Relaxed surfaces of La2TiO5 (Pnma)

Miller indices refer to the conventional cell with roughly a = 11.0 Å, b = 3.9 Å, c = 11.4 Å. A slab's termination, or an adsorbate's site, needn't be the most stable one. Unless it was free, the lattice is the bulk crystal's, which may come from another functional.

A (110) slab (24 La, 60 O and 12 Ti atoms), relaxed in r2SCAN:
96
Lattice="11.4311 0 0 0 11.7165 0 0 0 26.8068" pbc="T T F"
O 1.166 4.29 7.984
O 7.609 4.049 8.118
La 3.187 3.161 8.343
O 5.378 1.988 8.541
La 10.784 2.832 8.474
O 2.83 7.705 8.575
O 8.672 1.462 8.666
Ti 7.143 2.476 8.785
O 6.033 7.268 8.815
O 1.432 1.635 8.889
O 10.01 7.415 8.925
La 0.701 6.279 9.18
La 8.181 5.946 9.315
Ti 4.307 6.897 9.278
O 3.836 5.15 9.544
O 10.276 4.678 9.723
O 9.196 10.185 9.919
O 4.576 10.63 10.013
La 2.538 9.621 10.074
La 6.48 9.315 10.313
Ti 9.928 8.642 10.365
O 0.426 8.44 10.513
O 7.103 2.415 10.646
O 3.132 2.584 10.556
O 11.007 2.008 10.682
Ti 1.461 1.66 10.782
O 8.282 7.761 10.83
O 4.282 7.809 10.856
La 8.932 0.632 11.003
La 5.012 1.025 10.997
O 1.938 0.03 11.321
O 1.17 5.632 11.441
O 6.892 11.319 11.603
O 7.717 5.122 11.689
La 3.285 4.561 11.945
La 10.705 4.091 12.07
Ti 7.18 3.549 12.343
O 5.327 3.216 12.403
O 2.642 9.083 12.367
O 1.414 2.804 12.506
O 10.036 8.803 12.454
O 8.785 2.58 12.578
O 6.114 8.568 12.581
La 0.708 7.578 12.874
Ti 4.267 8.224 12.861
La 8.189 7.147 13.103
O 4.56 0.466 13.351
O 3.8 6.615 13.447
O 9.516 11.619 13.36
O 10.276 6.051 13.456
La 2.474 11.087 13.704
Ti 9.982 10.009 13.945
La 6.423 10.655 13.933
O 3.069 3.937 14.229
O 0.399 9.666 14.226
O 7.129 3.713 14.3
O 11.042 3.301 14.404
O 8.358 9.15 14.44
O 4.321 9.43 14.353
Ti 1.464 2.968 14.464
La 4.99 2.426 14.736
La 9 1.956 14.862
O 2.001 1.395 15.117
O 1.176 6.914 15.203
O 6.886 0.885 15.366
O 7.654 6.487 15.486
La 10.728 5.492 15.81
La 3.217 5.884 15.804
Ti 7.176 4.857 16.025
O 9.997 10.424 15.951
O 2.567 10.473 15.977
O 5.291 4.509 16.125
O 1.388 4.102 16.161
O 8.847 3.933 16.251
O 6.142 9.794 16.293
Ti 4.212 9.591 16.442
La 0.764 8.918 16.493
La 8.254 8.613 16.732
O 10.291 7.603 16.794
O 3.48 8.049 16.888
O 4.56 1.839 17.084
O 9.551 1.367 17.263
La 2.465 0.571 17.492
Ti 10.023 11.336 17.528
La 6.416 0.238 17.627
O 7.148 4.882 17.917
O 4.294 10.818 17.882
Ti 1.427 4.041 18.022
O 0.318 10.965 17.991
O 2.956 5.055 18.14
O 8.546 10.529 18.232
La 5.069 3.685 18.333
O 11.094 4.529 18.266
La 8.902 3.356 18.464
O 1.893 2.468 18.689
O 6.882 2.227 18.823

A (010) slab (24 La, 60 O and 12 Ti atoms), relaxed in r2SCAN:
96
Lattice="11.0381 0 0 0 11.4311 0 0 0 27.4265" pbc="T T F"
O 8.009 2.932 7.721
O 8.612 11.094 7.767
La 9.856 8.872 7.935
O 10.695 1.998 7.991
La 9.491 5.052 7.983
O 0.017 6.859 7.962
O 8.296 7.13 7.978
Ti 9.012 1.437 8.121
O 2.949 8.545 9.613
O 2.419 0.322 9.689
La 1.498 6.429 9.725
La 1.128 2.453 9.761
La 6.642 3.145 9.754
O 2.732 4.288 9.846
O 10.871 4.556 9.755
O 7.988 5.262 9.786
Ti 7.663 7.192 9.78
O 8.627 8.859 9.846
O 0.266 9.54 9.763
O 8.468 1.392 9.887
O 6.038 7.812 9.868
La 7.034 10.721 9.876
O 5.637 1.131 10.001
Ti 1.996 10.022 10.059
O 5.086 3.733 11.622
Ti 3.366 4.255 11.61
La 4.402 8.196 11.594
La 4.049 0.736 11.698
O 7.951 3.07 11.736
O 3.046 6.129 11.717
O 0.167 6.882 11.677
O 8.262 7.109 11.741
O 10.645 1.959 11.764
O 2.425 2.598 11.783
La 9.553 4.992 11.765
La 10.002 8.962 11.81
O 2.484 10.029 11.828
O 5.578 10.264 11.764
O 8.511 11.027 11.762
Ti 8.931 1.453 11.879
Ti 7.63 7.165 13.588
O 5.918 7.655 13.574
O 2.488 0.393 13.743
O 5.432 1.164 13.713
O 8.428 1.403 13.718
La 1.055 2.451 13.741
La 6.574 3.265 13.686
O 2.909 4.313 13.708
O 10.951 4.551 13.714
O 8.007 5.322 13.683
La 1.512 6.425 13.681
O 3.085 8.366 13.691
O 8.604 8.781 13.735
La 7.031 10.721 13.746
Ti 2.111 9.982 13.839
O 0.399 9.491 13.852
Ti 3.412 4.263 15.547
O 7.944 3.118 15.644
O 8.003 7.118 15.599
La 4.483 8.185 15.616
La 4.034 0.723 15.662
O 2.432 2.645 15.691
O 5.126 3.757 15.663
La 9.568 4.979 15.729
O 2.992 6.12 15.664
O 0.059 6.883 15.663
O 2.742 10.038 15.686
O 5.686 10.265 15.749
O 8.565 11.018 15.709
Ti 8.885 1.461 15.817
O 10.605 1.983 15.804
La 9.921 8.95 15.833
O 0.117 4.584 17.426
Ti 7.515 7.125 17.368
O 2.949 4.324 17.54
O 2.469 0.454 17.64
O 8.252 1.427 17.58
La 1.515 6.426 17.551
O 3.108 8.287 17.581
O 0.519 9.335 17.558
Ti 2.144 9.954 17.646
O 5.352 1.16 17.671
La 1.123 2.57 17.672
La 6.647 3.262 17.665
O 7.938 5.394 17.738
O 5.785 7.607 17.663
La 7.017 10.718 17.701
O 8.468 8.601 17.813
Ti 3.493 4.278 19.306
La 3.972 0.664 19.443
O 5.176 3.718 19.435
O 2.777 10.017 19.449
La 4.337 8.274 19.491
O 5.536 10.287 19.465
O 2.49 2.783 19.706
O 3.093 6.052 19.659
